Relaxed structures: Fm-3m BaTe(100) on Pnma GeS(001)

3 cells of BaTe(100) on 2 of GeS(001), with [001] along [010]; the film is strained by +2.6% and −0.1% in the plane and −0.1% along its normal. The learned potential PET-MAD placed the film on the substrate, for up to three pairs of terminations. DFT then relaxed up to 6 Å on each side of the interface, with the rest of the substrate held and the rest of the film rigid, and the same atoms of each slab alone.

The interface (18 Ba, 40 Ge, 40 S and 18 Te atoms), relaxed in r2SCAN+rVV10:
116
Lattice="-7.2042 0 0 -3.6021 -10.5188 0 0 0 56" pbc="T T F"
Ge -8.098 -10.05 6.856
Ge -4.496 -10.05 6.856
S -9.899 -9.042 8.126
S -6.296 -9.042 8.126
S -4.5 -1.595 8.139
S -0.897 -1.595 8.139
Ge -6.305 -6.6 8.614
Ge -2.703 -6.6 8.614
Ge -6.301 -1.268 9.735
Ge -2.699 -1.268 9.735
S -8.106 -6.887 10.192
S -4.504 -6.887 10.192
S -6.302 -3.631 10.318
S -2.7 -3.631 10.318
Ge -8.098 -9.257 10.922
Ge -4.496 -9.257 10.922
Ge -8.101 -3.939 11.91
Ge -4.499 -3.939 11.91
S -9.898 -8.911 12.509
S -6.296 -8.911 12.509
S -4.503 -1.595 12.617
S -0.9 -1.595 12.617
Ge -6.304 -6.559 13.166
Ge -2.702 -6.559 13.166
Ge -6.304 -1.299 14.212
Ge -2.702 -1.299 14.212
S -8.105 -6.854 14.761
S -4.503 -6.854 14.761
S -6.304 -3.664 14.822
S -2.702 -3.664 14.822
Ge -8.105 -9.219 15.371
Ge -4.503 -9.219 15.371
Ge -8.105 -3.96 16.417
Ge -4.503 -3.96 16.417
S -9.906 -8.924 16.966
S -6.304 -8.924 16.966
S -4.503 -1.595 17.027
S -0.9 -1.595 17.027
Ge -6.304 -6.559 17.575
Ge -2.702 -6.559 17.575
Ge -6.304 -1.299 18.622
Ge -2.702 -1.299 18.622
S -8.105 -6.854 19.17
S -4.503 -6.854 19.17
S -6.304 -3.664 19.231
S -2.702 -3.664 19.231
Ge -8.105 -9.219 19.78
Ge -4.503 -9.219 19.78
Ge -8.105 -3.96 20.826
Ge -4.503 -3.96 20.826
S -9.906 -8.924 21.375
S -6.304 -8.924 21.375
S -4.503 -1.595 21.436
S -0.9 -1.595 21.436
Ge -6.304 -6.559 21.985
Ge -2.702 -6.559 21.985
Ge -6.304 -1.299 23.031
Ge -2.702 -1.299 23.031
S -8.11 -6.865 23.585
S -4.497 -6.865 23.585
S -6.303 -3.628 23.64
S -2.701 -3.646 23.737
Ge -8.059 -9.231 24.191
Ge -4.551 -9.23 24.193
Ge -8.066 -3.923 25.298
Ge -4.541 -3.923 25.297
S -9.906 -8.983 25.812
S -6.306 -8.905 25.819
S -4.485 -1.512 25.871
S -0.911 -1.512 25.87
Ge -6.306 -6.553 26.424
Ge -2.704 -6.546 26.502
Ge -6.301 -0.693 27.204
Ge -2.698 -1.488 27.55
S -2.699 -3.856 27.677
S -8.081 -6.944 28.035
S -4.532 -6.947 28.038
S -6.301 -3.682 28.434
Ge -8.175 -4.827 29.259
Ge -4.441 -4.841 29.269
Ba -6.287 -9.581 31.52
Te -9.889 -9.58 31.605
Ba -6.288 -2.499 31.626
Te -2.685 -2.529 31.622
Te -6.29 -6.085 31.689
Ba -2.687 -6.134 31.807
Ba -9.888 -9.591 35.095
Te -6.286 -9.561 35.064
Te -6.286 -2.571 35.122
Ba -2.684 -2.541 35.103
Ba -6.285 -6.066 35.153
Te -2.683 -6.062 35.19
Te -9.888 -9.571 38.624
Ba -6.285 -9.571 38.624
Te -6.285 -6.065 38.624
Ba -2.683 -6.065 38.624
Ba -6.285 -2.558 38.624
Te -2.683 -2.558 38.624
Ba -9.888 -9.571 42.132
Te -6.285 -9.571 42.132
Ba -6.285 -6.065 42.132
Te -2.683 -6.065 42.132
Te -6.285 -2.558 42.132
Ba -2.683 -2.558 42.132
Te -9.887 -9.567 45.623
Ba -6.28 -9.568 45.646
Te -6.285 -6.061 45.623
Ba -2.678 -6.062 45.646
Ba -6.28 -2.556 45.646
Te -2.683 -2.554 45.623
Ba -9.884 -9.57 49.032
Ba -6.282 -6.063 49.032
Ba -2.68 -2.557 49.032
Te -6.281 -9.567 49.114
Te -2.679 -6.061 49.114
Te -6.281 -2.555 49.114

The strained slab of Fm-3m BaTe(100) alone (18 Ba and 18 Te atoms), relaxed in r2SCAN+rVV10:
36
Lattice="-7.2042 0 0 -3.6021 -10.5188 0 0 0 30.72" pbc="T T F"
Te -9.882 -9.584 6.626
Te -6.28 -6.078 6.626
Te -2.678 -2.571 6.626
Ba -6.281 -9.587 6.706
Ba -2.679 -6.08 6.706
Ba -6.281 -2.574 6.706
Ba -9.884 -9.587 10.092
Te -6.282 -9.585 10.116
Ba -6.282 -6.081 10.092
Te -2.679 -6.079 10.116
Te -6.282 -2.572 10.116
Ba -2.68 -2.575 10.092
Te -9.885 -9.588 13.605
Ba -6.282 -9.588 13.605
Te -6.282 -6.081 13.605
Ba -2.68 -6.081 13.605
Ba -6.282 -2.575 13.605
Te -2.68 -2.575 13.605
Ba -9.885 -9.588 17.113
Te -6.282 -9.588 17.113
Ba -6.282 -6.081 17.113
Te -2.68 -6.081 17.113
Te -6.282 -2.575 17.113
Ba -2.68 -2.575 17.113
Te -9.884 -9.583 20.603
Ba -6.277 -9.585 20.627
Te -6.282 -6.077 20.603
Ba -2.675 -6.079 20.627
Ba -6.277 -2.572 20.627
Te -2.68 -2.571 20.603
Ba -9.881 -9.586 24.013
Ba -6.279 -6.08 24.013
Ba -2.677 -2.574 24.013
Te -6.278 -9.584 24.094
Te -2.676 -6.078 24.094
Te -6.278 -2.571 24.094
